Relaxed point defects in Ga3CoNi8 (C2/m)

Each is one defect in a periodic cell, named by the atoms that it adds and removes. Nearby atoms may have rearranged, and its site needn't be the most stable one. Unless it was free, the lattice is the bulk crystal's, which may come from another functional.

One interstitial H atom (Co3Ga9HNi24, net moment 11.4 μB), relaxed in r2SCAN with the lattice free:
37
Lattice="-4.2885 -2.5237 -6.1352 -0.038 -5.0425 6.1562 -8.6562 0.0019 0.0476" pbc="T T T"
Ga -12.933 -2.523 -6.078
Ni -7.917 -3.782 -4.078
Ni -5.736 -2.523 -4.083
Ni -12.247 -3.785 -4.044
Ga -10.101 -2.532 -4.03
Ga -11.477 -5.034 -2.022
Ni -7.185 -5.045 -2.016
Ni -9.331 -3.781 -2.008
Ni -5.005 -3.786 -2.021
Ga -7.153 -2.534 -2.045
Ni -2.86 -2.522 -2.032
Ni -9.348 -1.282 -1.985
Ni -5.008 -1.264 -2.022
Ni -6.48 -6.305 0.028
Ga -8.644 -5.043 0.026
Co -4.309 -5.043 0.02
Ni -6.477 -3.787 0.03
Co -8.644 -2.521 0.042
Ga -4.316 -2.522 0.018
Ni -6.482 -1.266 0.033
Ni -2.155 -1.257 0.006
Co -4.324 -0.002 0.016
Ni -10.808 -6.304 0.052
Ni -10.807 -3.776 0.051
Ni -7.941 -6.325 2.066
Ni -3.625 -6.306 2.065
Ni -10.126 -5.041 2.075
Ga -5.789 -5.046 2.104
Ni -7.941 -3.76 2.069
Ni -3.625 -3.78 2.058
Ni -5.773 -2.522 2.067
Ga -1.48 -2.511 2.081
H -8.663 -5.042 3.12
Ga -2.882 -5.041 4.087
Ni -5.046 -3.781 4.127
Ni -0.729 -3.762 4.126
Ni -7.201 -5.043 4.165
